Relaxed surfaces of ZnRh2MnSb (P4/nmm)

Miller indices refer to the conventional cell with roughly a = 4.2 Å, c = 9.2 Å. A slab's termination, or an adsorbate's site, needn't be the most stable one. Unless it was free, the lattice is the bulk crystal's, which may come from another functional.

A (001) slab (2 Mn, 4 Rh, 2 Sb and 2 Zn atoms, net moment 9.2 μB), relaxed in RPBE:
10
Lattice="4.2714 0 0 0 4.2714 0 0 0 20.8923" pbc="T T F"
Sb 3.204 3.204 7.102
Mn 1.068 1.068 7.295
Rh 3.204 1.068 8.823
Rh 1.068 3.204 8.823
Zn 1.068 1.068 10.409
Zn 3.204 3.204 10.483
Rh 3.204 1.068 12.07
Rh 1.068 3.204 12.07
Mn 3.204 3.204 13.597
Sb 1.068 1.068 13.79

A (001) slab with O added as an adsorbate (4 Mn, 1 O, 8 Rh, 4 Sb and 4 Zn atoms, net moment 16.9 μB), relaxed in RPBE with the first 10 atoms held:
21
Lattice="4.2714 4.2714 0 -4.2714 4.2714 0 0 0 20.8923" pbc="T T F"
Sb -1.068 3.204 5.852
Sb 3.204 3.204 5.852
Mn 1.068 1.068 6.045
Mn 1.068 5.339 6.045
Rh -1.068 1.068 7.573
Rh -3.204 3.204 7.573
Rh 1.068 3.204 7.573
Rh -1.068 5.339 7.573
Zn 1.068 1.068 9.159
Zn 1.068 5.339 9.159
Zn -1.068 3.204 9.24
Zn 3.203 3.204 9.231
Rh 1.077 3.204 10.832
Rh -1.068 5.348 10.832
Rh 3.204 5.33 10.832
Rh 1.059 7.475 10.832
Mn 3.204 3.204 12.294
Mn -1.068 3.204 12.354
Sb 1.068 1.068 12.542
Sb 1.068 5.339 12.542
O 3.202 3.204 13.92

A (001) slab with O added as an adsorbate (4 Mn, 1 O, 8 Rh, 4 Sb and 4 Zn atoms, net moment 18.4 μB), relaxed in RPBE with the first 10 atoms held:
21
Lattice="4.2714 4.2714 0 -4.2714 4.2714 0 0 0 20.8923" pbc="T T F"
Sb -1.068 3.204 5.852
Sb 3.204 3.204 5.852
Mn 1.068 1.068 6.045
Mn 1.068 5.339 6.045
Rh -1.068 1.068 7.573
Rh -3.204 3.204 7.573
Rh 1.068 3.204 7.573
Rh -1.068 5.339 7.573
Zn 1.068 1.068 9.159
Zn 1.068 5.339 9.159
Zn -1.125 3.204 9.27
Zn -1.002 7.475 9.29
Rh 1.074 3.204 10.681
Rh -1.065 1.078 10.815
Rh -1.065 5.329 10.815
Rh -3.185 3.204 10.978
Sb 1.044 1.234 12.389
Sb 1.044 5.173 12.389
Mn 3.117 3.204 12.521
Mn -2.906 3.204 13.732
O -0.364 7.475 14.244

A (001) slab with CO added as an adsorbate (1 C, 4 Mn, 1 O, 8 Rh, 4 Sb and 4 Zn atoms, net moment 17.7 μB), relaxed in RPBE with the first 10 atoms held:
22
Lattice="4.2714 4.2714 0 -4.2714 4.2714 0 0 0 20.8923" pbc="T T F"
Sb -1.068 3.204 5.852
Sb 3.204 3.204 5.852
Mn 1.068 1.068 6.045
Mn 1.068 5.339 6.045
Rh -1.068 1.068 7.573
Rh -3.204 3.204 7.573
Rh 1.068 3.204 7.573
Rh -1.068 5.339 7.573
Zn 1.068 1.068 9.159
Zn 1.068 5.339 9.159
Zn 3.204 3.204 9.221
Zn -1.068 3.204 9.263
Rh 1.104 3.204 10.821
Rh 3.204 5.303 10.821
Rh -1.068 5.375 10.821
Rh 1.032 7.475 10.821
Mn -1.068 3.204 12.281
Sb 1.068 1.068 12.513
Sb 1.068 5.339 12.513
Mn 3.203 3.203 12.566
C -1.066 7.472 14.538
O -1.063 7.471 15.697
